Relaxed structures: R-3m Sb(0001) on Immm K2PtS2(001)

10 cells of Sb(0001) on 6 of K2PtS2(001), with [10-10] along [100]; the film is strained by −2.2% and −3.7% in the plane and +4.0% along its normal. The learned potential PET-MAD placed the film on the substrate, for up to three pairs of terminations. DFT then relaxed up to 6 Å on each side of the interface, with the rest of the substrate held and the rest of the film rigid, and the same atoms of each slab alone.

The interface (K60Pt30S60Sb80), relaxed in r2SCAN+rVV10:
230
Lattice="7.2203 0 0 0 21.1715 0 0 0 51.2" pbc="T T F"
K 1.807 3.534 6.565
K 5.417 3.534 6.565
K 1.807 10.591 6.565
K 5.417 10.591 6.565
K 1.807 17.648 6.565
K 5.417 17.648 6.565
Pt 1.801 0.002 8.084
Pt 5.411 0.002 8.084
S 3.606 1.531 8.089
S 7.216 1.531 8.089
S 3.606 5.529 8.092
S 7.216 5.529 8.092
Pt 1.801 7.059 8.084
Pt 5.411 7.059 8.084
S 3.606 8.588 8.089
S 7.216 8.588 8.089
S 3.606 12.586 8.092
S 7.216 12.586 8.092
Pt 1.801 14.116 8.084
Pt 5.411 14.116 8.084
S 3.606 15.645 8.089
S 7.216 15.645 8.089
S 3.606 19.643 8.092
S 7.216 19.643 8.092
K 1.799 3.529 9.977
K 5.409 3.529 9.977
K 1.799 10.586 9.977
K 5.409 10.586 9.977
K 1.799 17.643 9.977
K 5.409 17.643 9.977
K 0.001 0 10.973
K 3.611 0 10.973
K 0.001 7.057 10.973
K 3.611 7.057 10.973
K 0.001 14.115 10.973
K 3.611 14.115 10.973
S 1.805 1.993 12.793
S 5.415 1.993 12.793
Pt 0 3.529 12.793
Pt 3.61 3.529 12.793
S 1.805 5.064 12.793
S 5.415 5.064 12.793
S 1.805 9.05 12.793
S 5.415 9.05 12.793
Pt 0 10.586 12.793
Pt 3.61 10.586 12.793
S 1.805 12.121 12.793
S 5.415 12.121 12.793
S 1.805 16.107 12.793
S 5.415 16.107 12.793
Pt 0 17.643 12.793
Pt 3.61 17.643 12.793
S 1.805 19.178 12.793
S 5.415 19.178 12.793
K 0 0 14.584
K 3.61 0 14.584
K 0 7.057 14.584
K 3.61 7.057 14.584
K 0 14.114 14.584
K 3.61 14.114 14.584
K 1.805 3.529 15.655
K 5.415 3.529 15.655
K 1.805 10.586 15.655
K 5.415 10.586 15.655
K 1.805 17.643 15.655
K 5.415 17.643 15.655
Pt 1.805 0 17.446
Pt 5.415 0 17.446
S 0 1.536 17.446
S 3.61 1.536 17.446
S 0 5.522 17.446
S 3.61 5.522 17.446
Pt 1.805 7.057 17.446
Pt 5.415 7.057 17.446
S 0 8.593 17.446
S 3.61 8.593 17.446
S 0 12.579 17.446
S 3.61 12.579 17.446
Pt 1.805 14.114 17.446
Pt 5.415 14.114 17.446
S 0 15.65 17.446
S 3.61 15.65 17.446
S 0 19.636 17.446
S 3.61 19.636 17.446
K 1.805 3.529 19.238
K 5.415 3.529 19.238
K 1.805 10.586 19.238
K 5.415 10.586 19.238
K 1.805 17.643 19.238
K 5.415 17.643 19.238
K 0 0 20.309
K 3.61 0 20.309
K 0 7.057 20.309
K 3.61 7.057 20.309
K 0 14.114 20.309
K 3.61 14.114 20.309
S 1.805 1.993 22.1
S 5.415 1.993 22.1
Pt 0 3.529 22.1
Pt 3.61 3.529 22.1
S 1.805 5.064 22.1
S 5.415 5.064 22.1
S 1.805 9.05 22.1
S 5.415 9.05 22.1
Pt 0 10.586 22.1
Pt 3.61 10.586 22.1
S 1.805 12.121 22.1
S 5.415 12.121 22.1
S 1.805 16.107 22.1
S 5.415 16.107 22.1
Pt 0 17.643 22.1
Pt 3.61 17.643 22.1
S 1.805 19.178 22.1
S 5.415 19.178 22.1
K 0.001 7.058 23.939
K 3.61 7.052 23.918
K 0.001 14.109 23.918
K 3.61 14.116 23.924
K 3.613 21.167 23.926
K 7.218 21.168 23.914
K 1.805 3.528 24.94
K 5.418 3.531 24.939
K 1.801 10.583 24.942
K 5.421 10.584 24.939
K 1.812 17.643 24.938
K 5.412 17.639 24.942
S 3.611 1.512 26.778
S 7.219 1.513 26.754
S 0 5.531 26.814
S 3.608 5.531 26.765
Pt 1.804 7.051 26.801
Pt 5.414 7.051 26.8
S 0.001 8.572 26.81
S 3.607 8.571 26.756
S 3.612 12.592 26.773
S 7.219 12.59 26.773
Pt 1.805 14.111 26.788
Pt 5.416 14.112 26.788
S 0.001 15.63 26.759
S 3.61 15.633 26.787
S 3.611 19.643 26.8
S 7.219 19.645 26.757
Pt 1.805 21.164 26.787
Pt 5.415 21.165 26.788
K 1.81 3.483 28.39
K 5.4 3.53 28.381
K 1.825 10.611 28.399
K 5.388 10.566 28.377
K 1.771 17.643 28.374
K 5.447 17.627 28.406
Sb 3.531 0.551 31.13
Sb 7.14 6.898 31.117
Sb 3.531 13.241 31.148
Sb 7.144 15.374 31.179
Sb 7.147 19.595 31.211
Sb 7.16 2.656 31.337
Sb 3.546 4.788 31.289
Sb 3.542 9.014 31.255
Sb 7.161 11.14 31.364
Sb 3.553 17.48 31.382
Sb 5.92 0.515 32.769
Sb 2.407 2.63 32.819
Sb 5.997 4.831 32.811
Sb 2.305 6.907 32.764
Sb 5.98 8.96 32.805
Sb 2.416 11.155 32.828
Sb 5.927 13.295 32.777
Sb 2.332 15.31 32.787
Sb 6.034 17.476 32.832
Sb 2.347 19.658 32.795
Sb 1.174 0.548 35.181
Sb 4.794 2.665 35.178
Sb 1.182 4.777 35.179
Sb 4.784 6.897 35.182
Sb 1.18 9.018 35.179
Sb 4.796 11.131 35.178
Sb 1.175 13.246 35.181
Sb 4.786 15.37 35.181
Sb 1.186 17.483 35.178
Sb 4.788 19.597 35.179
Sb 3.616 0.546 36.736
Sb 0.006 2.663 36.736
Sb 3.616 4.78 36.736
Sb 0.006 6.897 36.736
Sb 3.616 9.015 36.736
Sb 0.006 11.132 36.736
Sb 3.616 13.249 36.736
Sb 0.006 15.366 36.736
Sb 3.616 17.483 36.736
Sb 0.006 19.6 36.736
Sb 6.011 0.545 39.088
Sb 2.401 2.663 39.088
Sb 6.011 4.78 39.088
Sb 2.401 6.897 39.088
Sb 6.011 9.014 39.088
Sb 2.401 11.131 39.088
Sb 6.011 13.248 39.088
Sb 2.401 15.365 39.088
Sb 6.011 17.483 39.088
Sb 2.401 19.6 39.088
Sb 1.216 0.549 40.644
Sb 4.826 2.666 40.644
Sb 1.216 4.784 40.644
Sb 4.826 6.901 40.644
Sb 1.216 9.018 40.644
Sb 4.826 11.135 40.644
Sb 1.216 13.252 40.644
Sb 4.826 15.369 40.644
Sb 1.216 17.486 40.644
Sb 4.826 19.604 40.644
Sb 3.642 0.546 43.057
Sb 0.032 2.663 43.057
Sb 3.642 4.781 43.057
Sb 0.032 6.898 43.057
Sb 3.642 9.015 43.057
Sb 0.032 11.132 43.057
Sb 3.642 13.249 43.057
Sb 0.032 15.366 43.057
Sb 3.642 17.484 43.057
Sb 0.032 19.601 43.057
Sb 6.057 0.547 44.622
Sb 2.447 2.664 44.622
Sb 6.057 4.781 44.622
Sb 2.447 6.899 44.622
Sb 6.057 9.016 44.622
Sb 2.447 11.133 44.622
Sb 6.057 13.25 44.622
Sb 2.447 15.367 44.622
Sb 6.057 17.484 44.622
Sb 2.447 19.601 44.622

The strained slab of R-3m Sb(0001) alone (Sb80), relaxed in r2SCAN+rVV10:
80
Lattice="7.2203 0 0 0 21.1715 0 0 0 26.88" pbc="T T F"
Sb 3.547 0.55 6.731
Sb 7.153 2.664 6.731
Sb 3.545 4.783 6.732
Sb 7.155 6.899 6.729
Sb 3.544 9.016 6.73
Sb 7.153 11.133 6.734
Sb 3.545 13.249 6.731
Sb 7.152 15.366 6.733
Sb 3.544 17.484 6.732
Sb 7.155 19.601 6.731
Sb 5.964 0.548 8.294
Sb 2.354 2.668 8.294
Sb 5.966 4.784 8.294
Sb 2.352 6.901 8.294
Sb 5.963 9.016 8.294
Sb 2.354 11.135 8.294
Sb 5.964 13.253 8.295
Sb 2.354 15.368 8.295
Sb 5.963 17.487 8.295
Sb 2.353 19.603 8.294
Sb 1.177 0.545 10.71
Sb 4.788 2.663 10.709
Sb 1.177 4.78 10.711
Sb 4.786 6.896 10.71
Sb 1.177 9.015 10.71
Sb 4.787 11.131 10.71
Sb 1.177 13.248 10.711
Sb 4.787 15.366 10.711
Sb 1.177 17.483 10.711
Sb 4.786 19.599 10.71
Sb 3.599 0.548 12.265
Sb 7.209 2.666 12.265
Sb 3.599 4.783 12.265
Sb 7.209 6.9 12.265
Sb 3.599 9.017 12.265
Sb 7.209 11.134 12.265
Sb 3.599 13.251 12.265
Sb 7.209 15.368 12.265
Sb 3.599 17.486 12.265
Sb 7.209 19.603 12.265
Sb 5.994 0.548 14.617
Sb 2.384 2.665 14.617
Sb 5.994 4.782 14.617
Sb 2.384 6.899 14.617
Sb 5.994 9.016 14.617
Sb 2.384 11.133 14.617
Sb 5.994 13.251 14.617
Sb 2.384 15.368 14.617
Sb 5.994 17.485 14.617
Sb 2.384 19.602 14.617
Sb 1.198 0.551 16.172
Sb 4.808 2.669 16.172
Sb 1.198 4.786 16.172
Sb 4.808 6.903 16.172
Sb 1.198 9.02 16.172
Sb 4.808 11.137 16.172
Sb 1.198 13.254 16.172
Sb 4.808 15.372 16.172
Sb 1.198 17.489 16.172
Sb 4.808 19.606 16.172
Sb 3.624 0.549 18.586
Sb 0.014 2.666 18.586
Sb 3.624 4.783 18.586
Sb 0.014 6.9 18.586
Sb 3.624 9.017 18.586
Sb 0.014 11.134 18.586
Sb 3.624 13.252 18.586
Sb 0.014 15.369 18.586
Sb 3.624 17.486 18.586
Sb 0.014 19.603 18.586
Sb 6.04 0.549 20.151
Sb 2.429 2.667 20.151
Sb 6.04 4.784 20.151
Sb 2.429 6.901 20.151
Sb 6.04 9.018 20.151
Sb 2.429 11.135 20.151
Sb 6.04 13.252 20.151
Sb 2.429 15.369 20.151
Sb 6.04 17.487 20.151
Sb 2.429 19.604 20.151
